Relaxed structures from a DFT study of the reaction In (adatom) + As (top layer) → In (top layer) + As (adatom) (incorporation of an adatom) on clean Si(001)-2×1, with its top layer of As

They can include metastable forms and reference structures, such as a clean host or a free molecule. Learned potentials proposed many of the starting structures, and made any amorphous part.

A slab (As16H32InSi96, net moment 1 μB), relaxed in r2SCAN+rVV10 with the first 64 atoms held:
145
Lattice="15.3748 0 0 0 15.3748 0 0 0 25" pbc="T T F"
H 1.922 0.789 6
H 5.766 0.789 6
H 9.609 0.789 6
H 13.453 0.789 6
H 1.922 3.055 6
H 5.766 3.055 6
H 9.609 3.055 6
H 13.453 3.055 6
H 1.922 4.633 6
H 5.766 4.633 6
H 9.609 4.633 6
H 13.453 4.633 6
H 1.922 6.899 6
H 5.766 6.899 6
H 9.609 6.899 6
H 13.453 6.899 6
H 1.922 8.476 6
H 5.766 8.476 6
H 9.609 8.476 6
H 13.453 8.476 6
H 1.922 10.742 6
H 5.766 10.742 6
H 9.609 10.742 6
H 13.453 10.742 6
H 1.922 12.32 6
H 5.766 12.32 6
H 9.609 12.32 6
H 13.453 12.32 6
H 1.922 14.586 6
H 5.766 14.586 6
H 9.609 14.586 6
H 13.453 14.586 6
Si 1.922 1.922 6.968
Si 5.766 1.922 6.968
Si 9.609 1.922 6.968
Si 13.453 1.922 6.968
Si 1.922 5.766 6.968
Si 5.766 5.766 6.968
Si 9.609 5.766 6.968
Si 13.453 5.766 6.968
Si 1.922 9.609 6.968
Si 5.766 9.609 6.968
Si 9.609 9.609 6.968
Si 13.453 9.609 6.968
Si 1.922 13.453 6.968
Si 5.766 13.453 6.968
Si 9.609 13.453 6.968
Si 13.453 13.453 6.968
Si 0 1.922 8.327
Si 3.844 1.922 8.327
Si 7.687 1.922 8.327
Si 11.531 1.922 8.327
Si 0 5.766 8.327
Si 3.844 5.766 8.327
Si 7.687 5.766 8.327
Si 11.531 5.766 8.327
Si 0 9.609 8.327
Si 3.844 9.609 8.327
Si 7.687 9.609 8.327
Si 11.531 9.609 8.327
Si 0 13.453 8.327
Si 3.844 13.453 8.327
Si 7.687 13.453 8.327
Si 11.531 13.453 8.327
Si 3.888 0.002 9.68
Si 7.647 0 9.68
Si 11.59 0 9.672
Si 15.34 0.001 9.68
Si 3.895 3.842 9.679
Si 7.66 3.846 9.688
Si 11.592 3.841 9.673
Si 15.351 3.84 9.675
Si 3.892 7.687 9.692
Si 7.648 7.688 9.694
Si 11.552 7.692 9.709
Si 15.331 7.688 9.683
Si 3.854 11.544 9.66
Si 7.648 11.528 9.689
Si 11.536 11.517 9.711
Si 15.32 11.533 9.678
Si 1.928 0.005 10.933
Si 1.936 3.849 10.933
Si 9.639 3.837 10.929
Si 1.922 7.691 10.934
Si 1.905 11.536 10.932
Si 9.625 15.357 10.909
Si 9.585 7.673 10.996
Si 9.574 11.454 11.016
Si 5.765 0.016 11.143
Si 13.478 3.828 11.127
Si 5.771 3.855 11.143
Si 13.444 11.533 11.141
Si 5.728 11.586 11.086
Si 13.466 15.373 11.142
Si 5.777 7.702 11.164
Si 13.453 7.686 11.152
Si 1.936 1.927 12.228
Si 9.637 1.902 12.206
Si 1.943 5.771 12.232
Si 1.904 9.615 12.229
Si 9.624 13.442 12.217
Si 1.925 13.458 12.228
Si 9.633 5.729 12.269
Si 9.532 9.533 12.412
Si 13.495 5.736 12.534
Si 5.695 9.7 12.481
Si 5.776 1.933 12.561
Si 13.475 1.917 12.556
Si 5.781 5.758 12.577
Si 13.452 9.622 12.557
Si 5.761 13.475 12.554
Si 13.466 13.456 12.556
Si 0.186 1.926 13.742
Si 3.686 1.929 13.745
Si 7.884 1.887 13.715
Si 11.384 1.906 13.728
Si 11.449 5.746 13.742
Si 0.189 5.766 13.738
Si 3.691 5.775 13.75
Si 0.159 9.613 13.747
Si 3.661 9.632 13.729
Si 0.176 13.458 13.743
Si 3.675 13.46 13.743
Si 11.38 13.457 13.729
Si 7.867 13.552 13.715
Si 7.854 5.589 13.76
Si 11.405 9.582 13.798
Si 7.624 9.872 13.839
As 0.65 0.005 15.17
As 3.207 0.006 15.17
As 8.343 0.028 15.161
As 8.366 3.724 15.178
As 0.654 3.847 15.17
As 10.933 3.814 15.164
As 3.21 3.85 15.173
As 0.647 7.688 15.164
As 3.222 7.71 15.164
As 0.64 11.538 15.17
As 3.2 11.538 15.17
As 10.93 11.56 15.176
As 8.373 11.717 15.184
As 10.905 15.372 15.165
In 8.806 7.466 15.29
As 11.427 7.634 15.264
As 6.844 8.952 15.893

A slab (As16H32InSi96, net moment 1 μB), relaxed in r2SCAN+rVV10 with the first 64 atoms held:
145
Lattice="15.3748 0 0 0 15.3748 0 0 0 25" pbc="T T F"
H 1.922 0.789 6
H 5.766 0.789 6
H 9.609 0.789 6
H 13.453 0.789 6
H 1.922 3.055 6
H 5.766 3.055 6
H 9.609 3.055 6
H 13.453 3.055 6
H 1.922 4.633 6
H 5.766 4.633 6
H 9.609 4.633 6
H 13.453 4.633 6
H 1.922 6.899 6
H 5.766 6.899 6
H 9.609 6.899 6
H 13.453 6.899 6
H 1.922 8.476 6
H 5.766 8.476 6
H 9.609 8.476 6
H 13.453 8.476 6
H 1.922 10.742 6
H 5.766 10.742 6
H 9.609 10.742 6
H 13.453 10.742 6
H 1.922 12.32 6
H 5.766 12.32 6
H 9.609 12.32 6
H 13.453 12.32 6
H 1.922 14.586 6
H 5.766 14.586 6
H 9.609 14.586 6
H 13.453 14.586 6
Si 1.922 1.922 6.968
Si 5.766 1.922 6.968
Si 9.609 1.922 6.968
Si 13.453 1.922 6.968
Si 1.922 5.766 6.968
Si 5.766 5.766 6.968
Si 9.609 5.766 6.968
Si 13.453 5.766 6.968
Si 1.922 9.609 6.968
Si 5.766 9.609 6.968
Si 9.609 9.609 6.968
Si 13.453 9.609 6.968
Si 1.922 13.453 6.968
Si 5.766 13.453 6.968
Si 9.609 13.453 6.968
Si 13.453 13.453 6.968
Si 0 1.922 8.327
Si 3.844 1.922 8.327
Si 7.687 1.922 8.327
Si 11.531 1.922 8.327
Si 0 5.766 8.327
Si 3.844 5.766 8.327
Si 7.687 5.766 8.327
Si 11.531 5.766 8.327
Si 0 9.609 8.327
Si 3.844 9.609 8.327
Si 7.687 9.609 8.327
Si 11.531 9.609 8.327
Si 0 13.453 8.327
Si 3.844 13.453 8.327
Si 7.687 13.453 8.327
Si 11.531 13.453 8.327
Si 3.85 0.006 9.667
Si 7.676 0.004 9.671
Si 3.88 3.839 9.675
Si 7.649 3.845 9.688
Si 11.576 3.844 9.684
Si 15.333 3.841 9.681
Si 3.87 7.684 9.688
Si 7.678 7.683 9.685
Si 11.531 7.691 9.716
Si 15.359 7.691 9.693
Si 3.875 11.535 9.669
Si 7.65 11.53 9.68
Si 11.571 11.532 9.684
Si 15.34 11.533 9.682
Si 11.551 15.368 9.689
Si 15.357 15.371 9.69
Si 1.922 3.847 10.932
Si 9.617 3.852 10.945
Si 1.926 11.535 10.945
Si 9.611 11.524 10.949
Si 5.759 0.077 11.038
Si 1.935 7.744 11.003
Si 1.928 15.329 10.999
Si 9.604 15.314 10.996
Si 13.454 0.027 11.105
Si 5.753 3.831 11.132
Si 13.46 3.835 11.148
Si 5.784 7.622 11.087
Si 9.578 7.735 11.055
Si 13.455 7.652 11.108
Si 5.752 11.542 11.105
Si 13.46 11.534 11.13
Si 1.927 1.92 12.232
Si 9.62 1.906 12.223
Si 1.925 5.775 12.232
Si 9.59 5.752 12.3
Si 1.953 9.691 12.345
Si 1.941 13.386 12.337
Si 9.575 13.371 12.346
Si 5.766 9.547 12.412
Si 9.57 9.71 12.396
Si 5.749 13.567 12.386
Si 5.766 1.918 12.548
Si 5.756 5.723 12.549
Si 13.467 9.566 12.476
Si 13.451 13.502 12.488
Si 13.461 1.914 12.563
Si 13.464 5.749 12.559
Si 0.177 1.92 13.747
Si 3.682 1.922 13.741
Si 7.863 1.859 13.726
Si 11.368 1.901 13.743
Si 0.177 5.769 13.747
Si 3.678 5.769 13.739
Si 0.092 9.602 13.747
Si 3.839 9.631 13.742
Si 0.086 13.467 13.749
Si 3.826 13.477 13.73
Si 7.671 13.495 13.728
Si 11.441 13.45 13.749
Si 7.785 5.554 13.793
Si 11.401 5.769 13.776
Si 11.49 9.583 13.768
Si 7.629 9.836 13.798
In 8.607 7.723 14.9
As 4.406 11.575 15.144
As 8.344 3.697 15.202
As 0.652 3.845 15.174
As 3.207 3.848 15.17
As 10.906 3.812 15.183
As 0.666 7.7 15.166
As 3.238 7.711 15.155
As 0.221 11.534 15.199
As 11.346 11.521 15.209
As 7.01 11.685 15.193
As 8.304 15.347 15.155
As 0.656 15.37 15.17
As 3.226 15.37 15.161
As 10.877 15.353 15.169
As 11.262 7.685 15.262
As 13.473 11.55 16.437

A slab (As16H32InSi96, net moment 1 μB), relaxed in r2SCAN+rVV10 with the first 64 atoms held:
145
Lattice="15.3748 0 0 0 15.3748 0 0 0 25" pbc="T T F"
H 1.922 0.789 6
H 5.766 0.789 6
H 9.609 0.789 6
H 13.453 0.789 6
H 1.922 3.055 6
H 5.766 3.055 6
H 9.609 3.055 6
H 13.453 3.055 6
H 1.922 4.633 6
H 5.766 4.633 6
H 9.609 4.633 6
H 13.453 4.633 6
H 1.922 6.899 6
H 5.766 6.899 6
H 9.609 6.899 6
H 13.453 6.899 6
H 1.922 8.476 6
H 5.766 8.476 6
H 9.609 8.476 6
H 13.453 8.476 6
H 1.922 10.742 6
H 5.766 10.742 6
H 9.609 10.742 6
H 13.453 10.742 6
H 1.922 12.32 6
H 5.766 12.32 6
H 9.609 12.32 6
H 13.453 12.32 6
H 1.922 14.586 6
H 5.766 14.586 6
H 9.609 14.586 6
H 13.453 14.586 6
Si 1.922 1.922 6.968
Si 5.766 1.922 6.968
Si 9.609 1.922 6.968
Si 13.453 1.922 6.968
Si 1.922 5.766 6.968
Si 5.766 5.766 6.968
Si 9.609 5.766 6.968
Si 13.453 5.766 6.968
Si 1.922 9.609 6.968
Si 5.766 9.609 6.968
Si 9.609 9.609 6.968
Si 13.453 9.609 6.968
Si 1.922 13.453 6.968
Si 5.766 13.453 6.968
Si 9.609 13.453 6.968
Si 13.453 13.453 6.968
Si 0 1.922 8.327
Si 3.844 1.922 8.327
Si 7.687 1.922 8.327
Si 11.531 1.922 8.327
Si 0 5.766 8.327
Si 3.844 5.766 8.327
Si 7.687 5.766 8.327
Si 11.531 5.766 8.327
Si 0 9.609 8.327
Si 3.844 9.609 8.327
Si 7.687 9.609 8.327
Si 11.531 9.609 8.327
Si 0 13.453 8.327
Si 3.844 13.453 8.327
Si 7.687 13.453 8.327
Si 11.531 13.453 8.327
Si 3.886 0 9.681
Si 7.643 0 9.681
Si 11.589 0 9.675
Si 15.342 0 9.681
Si 3.865 3.843 9.683
Si 7.645 3.841 9.679
Si 11.57 3.842 9.675
Si 15.351 3.842 9.68
Si 3.892 7.687 9.705
Si 7.635 7.687 9.693
Si 11.553 7.687 9.704
Si 15.338 7.687 9.686
Si 3.865 11.532 9.682
Si 7.645 11.533 9.679
Si 11.57 11.533 9.675
Si 15.351 11.533 9.681
Si 1.927 0 10.939
Si 9.622 0 10.908
Si 9.611 3.852 10.935
Si 9.611 11.523 10.934
Si 1.917 3.879 10.974
Si 1.92 7.687 10.956
Si 9.58 7.687 10.977
Si 1.917 11.498 10.973
Si 5.762 0 11.148
Si 13.466 -0.001 11.144
Si 5.754 3.822 11.116
Si 13.461 3.816 11.111
Si 13.452 7.688 11.143
Si 5.754 11.552 11.116
Si 13.46 11.557 11.111
Si 5.784 7.687 11.19
Si 1.931 1.929 12.232
Si 9.627 1.914 12.211
Si 1.93 13.447 12.232
Si 9.627 13.46 12.211
Si 1.934 5.803 12.307
Si 9.577 5.754 12.286
Si 1.936 9.573 12.303
Si 9.572 9.622 12.283
Si 5.735 5.7 12.55
Si 13.475 5.719 12.505
Si 5.734 9.674 12.55
Si 13.473 9.654 12.507
Si 5.761 1.919 12.56
Si 13.474 1.917 12.557
Si 5.761 13.456 12.56
Si 13.474 13.456 12.557
Si 0.182 1.924 13.749
Si 7.871 1.864 13.716
Si 11.382 1.905 13.723
Si 11.424 5.696 13.701
Si 11.418 9.673 13.701
Si 0.182 13.451 13.749
Si 7.871 13.512 13.715
Si 11.381 13.466 13.725
Si 3.675 1.935 13.754
Si 7.773 5.498 13.774
Si 0.112 5.752 13.763
Si 3.711 5.826 13.804
Si 3.71 9.548 13.805
Si 0.114 9.627 13.759
Si 7.771 9.879 13.773
Si 3.675 13.439 13.754
In 8.404 7.69 14.921
As 11.235 7.682 15.081
As 0.65 0 15.176
As 3.205 0 15.172
As 8.341 0 15.155
As 10.904 -0.001 15.164
As 8.362 3.684 15.203
As 0.641 3.842 15.185
As 10.927 3.809 15.168
As 3.2 3.859 15.179
As 0.226 7.692 15.222
As 0.641 11.533 15.185
As 3.2 11.516 15.179
As 10.925 11.56 15.17
As 8.36 11.692 15.201
As 3.493 7.685 15.255
As 13.374 7.922 16.359

A slab (As16H32InSi96, net moment 1 μB), relaxed in r2SCAN+rVV10 with the first 64 atoms held:
145
Lattice="15.3748 0 0 0 15.3748 0 0 0 25" pbc="T T F"
H 1.922 0.789 6
H 5.766 0.789 6
H 9.609 0.789 6
H 13.453 0.789 6
H 1.922 3.055 6
H 5.766 3.055 6
H 9.609 3.055 6
H 13.453 3.055 6
H 1.922 4.633 6
H 5.766 4.633 6
H 9.609 4.633 6
H 13.453 4.633 6
H 1.922 6.899 6
H 5.766 6.899 6
H 9.609 6.899 6
H 13.453 6.899 6
H 1.922 8.476 6
H 5.766 8.476 6
H 9.609 8.476 6
H 13.453 8.476 6
H 1.922 10.742 6
H 5.766 10.742 6
H 9.609 10.742 6
H 13.453 10.742 6
H 1.922 12.32 6
H 5.766 12.32 6
H 9.609 12.32 6
H 13.453 12.32 6
H 1.922 14.586 6
H 5.766 14.586 6
H 9.609 14.586 6
H 13.453 14.586 6
Si 1.922 1.922 6.968
Si 5.766 1.922 6.968
Si 9.609 1.922 6.968
Si 13.453 1.922 6.968
Si 1.922 5.766 6.968
Si 5.766 5.766 6.968
Si 9.609 5.766 6.968
Si 13.453 5.766 6.968
Si 1.922 9.609 6.968
Si 5.766 9.609 6.968
Si 9.609 9.609 6.968
Si 13.453 9.609 6.968
Si 1.922 13.453 6.968
Si 5.766 13.453 6.968
Si 9.609 13.453 6.968
Si 13.453 13.453 6.968
Si 0 1.922 8.327
Si 3.844 1.922 8.327
Si 7.687 1.922 8.327
Si 11.531 1.922 8.327
Si 0 5.766 8.327
Si 3.844 5.766 8.327
Si 7.687 5.766 8.327
Si 11.531 5.766 8.327
Si 0 9.609 8.327
Si 3.844 9.609 8.327
Si 7.687 9.609 8.327
Si 11.531 9.609 8.327
Si 0 13.453 8.327
Si 3.844 13.453 8.327
Si 7.687 13.453 8.327
Si 11.531 13.453 8.327
Si 3.89 0 9.683
Si 7.654 0 9.682
Si 11.583 0 9.677
Si 15.331 0 9.683
Si 3.867 3.836 9.665
Si 7.675 3.844 9.683
Si 15.323 3.839 9.675
Si 11.563 3.85 9.696
Si 3.894 7.687 9.689
Si 7.661 7.687 9.689
Si 11.555 7.687 9.713
Si 15.317 7.687 9.687
Si 3.867 11.539 9.665
Si 7.676 11.531 9.683
Si 11.563 11.524 9.696
Si 15.323 11.535 9.675
Si 1.924 0 10.929
Si 9.624 0 10.926
Si 1.908 3.837 10.926
Si 1.919 7.687 10.922
Si 1.908 11.538 10.926
Si 9.615 3.894 10.991
Si 9.589 7.688 11.001
Si 9.615 11.481 10.992
Si 5.771 0 11.143
Si 5.759 3.79 11.077
Si 13.459 3.847 11.144
Si 5.783 7.687 11.148
Si 13.459 11.527 11.144
Si 5.758 11.585 11.077
Si 13.457 0 11.152
Si 13.451 7.687 11.176
Si 1.924 1.92 12.229
Si 9.632 1.926 12.221
Si 1.891 5.766 12.221
Si 1.891 9.609 12.221
Si 9.632 13.449 12.222
Si 1.924 13.455 12.23
Si 9.613 5.802 12.364
Si 9.613 9.574 12.364
Si 5.803 5.68 12.472
Si 5.803 9.695 12.473
Si 5.784 1.915 12.557
Si 13.454 1.926 12.561
Si 13.44 5.747 12.581
Si 13.44 9.628 12.581
Si 13.454 13.449 12.561
Si 5.784 13.46 12.557
Si 3.725 5.628 13.621
Si 3.725 9.745 13.622
Si 0.172 1.921 13.742
Si 3.689 1.909 13.73
Si 7.882 1.886 13.734
Si 0.172 13.454 13.741
Si 3.689 13.465 13.73
Si 7.882 13.49 13.734
Si 11.372 1.933 13.752
Si 7.774 5.584 13.8
Si 0.163 5.772 13.772
Si 0.163 9.603 13.772
Si 7.775 9.793 13.8
Si 11.372 13.441 13.752
Si 11.416 5.854 13.856
Si 11.416 9.52 13.856
As 3.348 7.687 14.865
In 7.107 7.688 15.135
As 0.653 0 15.169
As 3.209 0 15.168
As 8.342 0 15.164
As 10.898 0 15.17
As 8.344 3.727 15.213
As 0.66 3.839 15.177
As 3.218 3.833 15.161
As 10.903 3.841 15.19
As 0.652 7.688 15.222
As 0.66 11.536 15.176
As 3.218 11.541 15.161
As 10.904 11.534 15.19
As 8.344 11.649 15.214
As 11.337 7.687 15.339
As 4.929 7.677 16.723

A slab (As16H32InSi96, net moment 1 μB), relaxed in r2SCAN+rVV10 with the first 64 atoms held:
145
Lattice="15.3748 0 0 0 15.3748 0 0 0 25" pbc="T T F"
H 1.922 0.789 6
H 5.766 0.789 6
H 9.609 0.789 6
H 13.453 0.789 6
H 1.922 3.055 6
H 5.766 3.055 6
H 9.609 3.055 6
H 13.453 3.055 6
H 1.922 4.633 6
H 5.766 4.633 6
H 9.609 4.633 6
H 13.453 4.633 6
H 1.922 6.899 6
H 5.766 6.899 6
H 9.609 6.899 6
H 13.453 6.899 6
H 1.922 8.476 6
H 5.766 8.476 6
H 9.609 8.476 6
H 13.453 8.476 6
H 1.922 10.742 6
H 5.766 10.742 6
H 9.609 10.742 6
H 13.453 10.742 6
H 1.922 12.32 6
H 5.766 12.32 6
H 9.609 12.32 6
H 13.453 12.32 6
H 1.922 14.586 6
H 5.766 14.586 6
H 9.609 14.586 6
H 13.453 14.586 6
Si 1.922 1.922 6.968
Si 5.766 1.922 6.968
Si 9.609 1.922 6.968
Si 13.453 1.922 6.968
Si 1.922 5.766 6.968
Si 5.766 5.766 6.968
Si 9.609 5.766 6.968
Si 13.453 5.766 6.968
Si 1.922 9.609 6.968
Si 5.766 9.609 6.968
Si 9.609 9.609 6.968
Si 13.453 9.609 6.968
Si 1.922 13.453 6.968
Si 5.766 13.453 6.968
Si 9.609 13.453 6.968
Si 13.453 13.453 6.968
Si 0 1.922 8.327
Si 3.844 1.922 8.327
Si 7.687 1.922 8.327
Si 11.531 1.922 8.327
Si 0 5.766 8.327
Si 3.844 5.766 8.327
Si 7.687 5.766 8.327
Si 11.531 5.766 8.327
Si 0 9.609 8.327
Si 3.844 9.609 8.327
Si 7.687 9.609 8.327
Si 11.531 9.609 8.327
Si 0 13.453 8.327
Si 3.844 13.453 8.327
Si 7.687 13.453 8.327
Si 11.531 13.453 8.327
Si 3.887 0 9.681
Si 7.646 0 9.682
Si 11.583 0 9.677
Si 15.335 0 9.682
Si 3.878 3.838 9.673
Si 7.653 3.847 9.69
Si 11.57 3.846 9.684
Si 15.338 3.839 9.674
Si 3.893 7.687 9.693
Si 7.645 7.687 9.695
Si 11.553 7.687 9.705
Si 15.327 7.687 9.684
Si 3.879 11.537 9.672
Si 7.655 11.527 9.691
Si 11.571 11.529 9.684
Si 15.339 11.536 9.673
Si 1.924 0 10.932
Si 9.62 0 10.918
Si 1.92 3.842 10.93
Si 1.919 7.687 10.931
Si 1.921 11.533 10.93
Si 9.618 3.871 10.958
Si 9.588 7.687 10.988
Si 9.619 11.503 10.96
Si 5.764 0 11.146
Si 13.458 0 11.149
Si 5.751 3.826 11.127
Si 13.463 3.829 11.127
Si 5.751 11.548 11.127
Si 13.464 11.548 11.125
Si 5.775 7.687 11.173
Si 13.448 7.688 11.154
Si 1.925 1.921 12.228
Si 9.623 1.92 12.217
Si 1.911 5.764 12.225
Si 1.913 9.611 12.225
Si 1.926 13.454 12.228
Si 9.623 13.454 12.217
Si 9.58 5.775 12.32
Si 9.583 9.598 12.322
Si 5.74 5.721 12.549
Si 13.462 5.735 12.538
Si 13.466 9.642 12.535
Si 5.741 9.654 12.548
Si 5.767 1.916 12.562
Si 13.46 1.921 12.562
Si 5.768 13.458 12.562
Si 13.461 13.455 12.561
Si 0.174 1.921 13.742
Si 3.675 1.92 13.743
Si 7.87 1.876 13.726
Si 11.369 1.917 13.739
Si 0.161 5.76 13.739
Si 3.661 5.757 13.734
Si 0.163 9.616 13.738
Si 3.662 9.618 13.734
Si 0.175 13.454 13.742
Si 3.676 13.454 13.743
Si 7.871 13.495 13.727
Si 11.37 13.458 13.739
Si 7.765 5.582 13.798
Si 11.411 5.739 13.767
Si 11.418 9.639 13.765
Si 7.766 9.787 13.796
As 0.644 0 15.17
As 3.201 0 15.171
As 8.336 -0.001 15.159
As 10.896 0 15.17
As 8.333 3.716 15.198
As 0.638 3.842 15.17
As 3.194 3.843 15.169
As 10.899 3.818 15.193
As 0.631 7.688 15.162
As 3.199 7.687 15.154
In 8.31 7.682 15.166
As 11.795 7.691 15.183
As 0.639 11.533 15.169
As 3.195 11.532 15.168
As 10.901 11.558 15.193
As 8.335 11.654 15.197
As 10.119 7.759 16.978
